Relaxed surfaces of MnVCr2Te6 (P-31c)

Miller indices refer to the conventional cell with roughly a = 7.0 Å, c = 12.3 Å. A slab's termination, or an adsorbate's site, needn't be the most stable one. Unless it was free, the lattice is the bulk crystal's, which may come from another functional.

A (2-1-12) slab (16 Cr, 8 Mn, 48 Te and 8 V atoms, net moment 96.4 μB), relaxed in r2SCAN:
80
Lattice="12.1058 0 0 0 14.1355 0 0 0 26.7103" pbc="T T F"
Te 4.028 13.858 7.917
Te 2.015 6.995 8.24
Te 9.852 7.05 8.411
Te 6.095 7.065 8.542
Te 8.215 14.02 8.451
Te 12.027 14.085 8.524
Te 1.965 3.437 8.85
Te 6 3.422 8.82
Cr 8.008 5.229 9.011
Cr 3.962 5.382 8.975
Mn 12.051 5.473 8.957
Te 4.019 10.499 9.041
Cr 10.16 12.233 9.027
Cr 1.996 12.349 8.991
Mn 6.042 12.342 8.962
Te 10.091 3.453 9.096
Te 0.049 10.437 9.082
Te 8.06 10.469 9.105
V 3.993 1.881 9.372
V 10.076 0.864 10.258
V 8.03 7.941 10.31
Cr 1.953 3.566 11.628
Te 3.983 5.472 11.637
Te 0.019 5.504 11.662
Te 8.071 5.528 11.671
Te 2.04 12.517 11.652
Te 6.034 12.574 11.66
Te 10.085 12.594 11.665
Mn 6.078 3.607 11.787
Cr 4.057 10.628 11.772
Mn 12.072 10.645 11.807
Cr 10.083 3.68 11.89
Cr 8.077 10.753 11.893
Te 3.997 1.684 12.037
Te 8.109 1.742 12.053
Te 12.046 1.75 12.055
Te 2.024 8.785 12.14
Te 6.089 8.829 12.106
Te 10.021 8.799 12.065
V 2.026 6.3 13.354
V 4.027 13.331 13.356
Te 4.029 10.846 14.57
Te 8.138 10.832 14.645
Te 12.069 10.803 14.605
Te 6.113 3.746 14.655
Te 2.056 3.812 14.674
Te 10.05 3.754 14.657
Cr 8.075 1.816 14.82
Cr 10.082 8.879 14.818
Mn 12.081 1.889 14.923
Cr 1.996 9.003 14.939
Mn 6.087 8.986 14.903
Te 8.074 7.038 15.046
Te 6.034 14.127 15.048
Te 10.088 14.103 15.04
Te 2.07 0.024 15.073
Cr 4.1 1.93 15.082
Te 0.019 7.058 15.051
Te 4.013 7.114 15.058
V 10.129 11.69 16.4
V 8.083 4.632 16.452
V 2.06 3.615 17.338
Te 8.067 2.043 17.615
Te 6.004 9.195 17.629
Te 10.098 9.163 17.605
Cr 2.091 0.114 17.735
Cr 10.151 0.267 17.699
Mn 0.011 7.289 17.748
Cr 4.057 7.282 17.719
Cr 7.999 7.399 17.683
Te 2.034 9.133 17.67
Mn 6.108 0.023 17.754
Te 0.053 2.074 17.891
Te 4.088 2.059 17.861
Te 6.132 5.546 18.186
Te 12.063 12.566 18.168
Te 9.943 5.612 18.259
Te 8.307 12.581 18.299
Te 4.038 12.636 18.47
Te 2.025 5.773 18.793

A (2-1-12) slab (16 Cr, 8 Mn, 48 Te and 8 V atoms, net moment 96.6 μB), relaxed in r2SCAN with the first 40 atoms held:
80
Lattice="12.1058 0 0 0 14.1355 0 0 0 25.5112" pbc="T T F"
V 8.071 4.554 10.318
V 10.088 11.622 10.318
Te 8.068 2.061 11.517
Te 10.09 9.129 11.517
Te 0.049 2.021 11.587
Te 3.989 2.02 11.59
Te 2.064 9.087 11.59
Te 6.004 9.089 11.587
Cr 2.018 0.079 11.792
Mn 6.053 0.156 11.836
Cr 4.035 7.146 11.792
Mn 0 7.224 11.836
Cr 10.088 0.234 11.88
Cr 8.071 7.301 11.88
Te 6.102 5.359 12.086
Te 10.042 5.36 12.083
Te 8.117 12.428 12.083
Te 12.057 12.426 12.086
Te 2.015 5.319 12.156
Te 4.037 12.386 12.156
V 2.018 2.826 13.355
V 4.035 9.894 13.355
Te 2.015 0.333 14.554
Te 6.102 0.293 14.624
Te 10.042 0.292 14.628
Te 4.037 7.401 14.554
Te 8.117 7.359 14.628
Te 12.057 7.361 14.624
Cr 10.088 5.418 14.83
Cr 8.071 12.486 14.83
Mn 6.053 5.496 14.874
Cr 2.018 5.574 14.918
Mn 0 12.564 14.874
Cr 4.035 12.641 14.918
Te 0.049 3.631 15.124
Te 3.989 3.633 15.12
Te 2.064 10.7 15.12
Te 6.004 10.698 15.124
Te 8.068 3.591 15.194
Te 10.09 10.659 15.194
Te 2.033 3.359 7.877
Te 4.02 10.427 7.877
Te 9.859 3.632 8.363
Te 8.3 10.699 8.363
Te 6.122 3.609 8.483
Te 12.037 10.677 8.483
Te 12.103 6.977 8.837
Te 6.056 14.045 8.837
Cr 4.059 1.848 8.912
Cr 8.028 1.783 8.9
Mn 12.002 1.989 8.891
Cr 1.993 8.916 8.912
Cr 10.131 8.85 8.9
Mn 6.157 9.056 8.891
Te 4.023 6.984 8.989
Te 2.03 14.052 8.989
Te 8.058 7.051 9.061
Te 10.1 14.119 9.061
V 1.994 5.432 9.46
V 4.059 12.5 9.46
V 8.074 1.171 16.482
V 10.085 8.238 16.482
Te 5.983 5.715 17.649
Te 10.087 5.701 17.64
Te 0.07 12.782 17.649
Te 8.072 12.769 17.64
Cr 4.026 3.789 17.739
Te 2.03 5.666 17.661
Cr 2.027 10.857 17.739
Te 4.023 12.734 17.661
Mn 0.023 3.827 17.806
Cr 7.993 3.932 17.807
Mn 6.029 10.895 17.806
Cr 10.166 11 17.807
Te 6.11 2.064 18.211
Te 12.049 9.132 18.211
Te 9.955 2.137 18.293
Te 8.204 9.205 18.293
Te 2.031 2.321 18.629
Te 4.022 9.389 18.629

A (0001) slab (8 Cr, 4 Mn, 24 Te and 4 V atoms, net moment 48 μB), relaxed in r2SCAN:
40
Lattice="6.9893 0 0 0 12.1058 0 0 0 26.8467" pbc="T T F"
V 3.539 10.109 7.537
Te 1.166 5.965 8.848
Te 4.664 8.109 8.76
Te 1.244 10.091 8.77
Te 4.642 12.098 8.805
Te 1.107 2.058 8.87
Te 4.651 4.06 8.88
Cr 0.053 8.032 10.225
Cr 3.438 2.055 10.296
Mn 0.062 0.061 10.37
Cr 6.956 4.032 10.389
Mn 3.437 5.99 10.351
Cr 3.53 10.087 10.462
Te 5.829 6.112 11.795
Te 2.296 8.04 11.819
Te 5.904 10.056 11.797
Te 2.386 0.028 11.89
Te 5.751 2.037 11.867
Te 2.306 3.965 11.9
V 6.978 8.072 13.395
V 3.506 2.019 13.452
Te 1.189 10.018 14.946
Te 1.199 1.988 15.028
Te 4.58 4.003 15.049
Te 1.108 6.081 14.956
Te 4.733 8.09 14.98
Te 4.655 0.059 15.052
Cr 6.954 4.035 16.384
Mn 3.433 6.114 16.477
Cr 3.528 10.085 16.458
Mn 0.058 12.043 16.495
Cr 3.441 1.979 16.622
Cr 0.057 8.108 16.551
Te 5.842 6.045 18.041
Te 2.387 8.111 17.977
Te 5.833 10.113 17.967
Te 2.329 12.017 17.999
Te 5.82 2.056 18.086
Te 2.251 4.038 18.076
V 6.945 4.056 19.31

A (2-1-11) slab (16 Cr, 8 Mn, 48 Te and 8 V atoms, net moment 96.4 μB), relaxed in r2SCAN with the first 27 atoms held:
80
Lattice="12.1058 0 0 6.0529 12.774 0 0 0 27.9285" pbc="T T F"
Te 14.121 8.131 12.245
Te 6.102 8.153 12.168
Te 10.042 8.155 12.164
V 10.088 0.086 12.322
Te 8.068 4.815 12.399
Te 3.989 4.792 12.48
Te 12.154 4.793 12.476
Cr 2.018 2.955 13.138
Mn 6.053 3.041 13.162
Cr 10.088 3.127 13.187
Te 8.117 1.289 13.845
Te 12.057 1.288 13.848
Te 4.037 1.266 13.926
V 14.123 5.995 14.003
Te 16.143 10.724 14.079
Te 8.117 10.701 14.161
Te 12.057 10.702 14.157
Mn 6.053 8.95 14.843
Cr 10.088 8.864 14.819
Cr 14.123 9.036 14.867
Te 3.989 7.198 15.525
Te 12.154 7.197 15.529
Te 8.068 7.175 15.607
V 10.088 11.904 15.683
Te 6.102 3.837 15.838
Te 10.042 3.836 15.841
Te 2.015 3.859 15.76
Te 16.143 12.382 7.208
Te 8.347 12.5 7.327
Te 12.011 12.535 7.475
Mn 6.128 11.102 8.227
Cr 10.147 10.79 8.338
Cr 14.182 11.004 8.289
Te 14.111 5.338 8.587
Te 12.17 9.027 8.613
Te 16.2 9.115 8.722
Te 8.045 9.129 8.859
Te 6.145 5.617 9.028
Te 9.938 5.557 8.986
V 4.022 0.866 9.088
V 14.185 7.734 9.596
Cr 8.033 3.911 9.878
Mn 12.068 4.039 9.866
Cr 4.047 4.092 9.901
Te 2.04 2.238 10.414
Te 5.99 2.217 10.42
Te 10.085 2.2 10.494
V 8.059 6.886 10.569
Te 6.042 11.719 10.869
Te 10.057 11.707 10.895
Te 14.157 11.698 10.859
Mn 12.061 9.901 11.42
Cr 16.186 9.861 11.423
Cr 8.057 9.975 11.521
Cr 8.062 2.029 16.479
Mn 12.102 2.135 16.551
Cr 4.064 2.155 16.59
Te 2.044 0.316 17.119
Te 6.039 0.289 17.125
Te 10.073 0.314 17.09
V 8.062 5.115 17.423
Te 10.088 9.776 17.501
Te 5.951 9.77 17.597
Te 14.117 9.752 17.584
Cr 3.984 7.874 18.091
Mn 12.098 7.93 18.14
Cr 8.011 8.086 18.124
Te 6.114 6.369 18.934
V 16.062 11.167 18.903
Te 9.929 6.443 19.007
Te 8.04 2.921 19.127
Te 4.006 2.882 19.215
Te 12.179 2.955 19.164
Te 14.106 6.529 19.157
Cr 10.154 1.264 19.622
Cr 1.992 1.063 19.652
Mn 6.015 1.105 19.706
Te 5.923 12.256 20.476
Te 14.284 12.364 20.564
Te 10.051 12.637 20.868

A (11-20) slab (12 Cr, 6 Mn, 36 Te and 6 V atoms, net moment 72.1 μB), relaxed in r2SCAN:
60
Lattice="12.1058 0 0 0 12.2867 0 0 0 23.989" pbc="T T F"
Te 2.21 1.333 7.336
Te 10.124 1.323 7.285
Te 1.982 7.466 7.285
Te 9.896 7.477 7.336
Te 5.914 1.46 7.406
Te 6.192 7.603 7.406
Mn 0.018 0.157 8.57
Cr 8.103 0.252 8.592
Mn 12.088 6.301 8.57
Cr 4.003 6.395 8.592
V 3.973 2.918 8.685
Cr 8.022 6.098 8.684
V 8.132 9.061 8.685
Cr 4.084 12.241 8.684
Te 2.019 4.676 9.506
Te 10.087 10.819 9.506
Te 5.932 4.64 9.562
Te 6.174 10.784 9.562
Te 10.115 4.652 9.696
Te 1.991 10.795 9.696
Te 0.007 1.544 10.914
Te 8.122 1.572 10.902
Te 3.984 7.716 10.902
Te 12.099 7.688 10.914
Te 3.998 1.534 10.952
Te 8.108 7.678 10.952
Cr 1.999 6.083 11.918
Cr 10.107 12.226 11.918
Mn 6.053 0 11.995
V 10.139 3.072 11.995
Mn 6.053 6.143 11.995
V 1.967 9.215 11.995
Cr 1.999 0.06 12.071
Cr 10.107 6.204 12.071
Te 3.998 4.609 13.037
Te 8.108 10.752 13.037
Te 0.007 4.599 13.075
Te 8.122 4.571 13.087
Te 3.984 10.714 13.087
Te 12.099 10.742 13.075
Te 10.115 1.492 14.293
Te 1.991 7.635 14.293
Te 5.932 1.503 14.427
Te 6.174 7.646 14.427
Te 2.019 1.467 14.483
Te 10.087 7.611 14.483
Cr 8.022 0.045 15.305
V 3.973 3.226 15.304
Cr 4.084 6.189 15.305
V 8.132 9.369 15.304
Cr 8.103 5.891 15.397
Mn 0.018 5.986 15.419
Cr 4.003 12.035 15.397
Mn 12.088 12.129 15.419
Te 5.914 4.684 16.583
Te 6.192 10.827 16.583
Te 2.21 4.81 16.653
Te 10.124 4.821 16.704
Te 1.982 10.964 16.704
Te 9.896 10.953 16.653
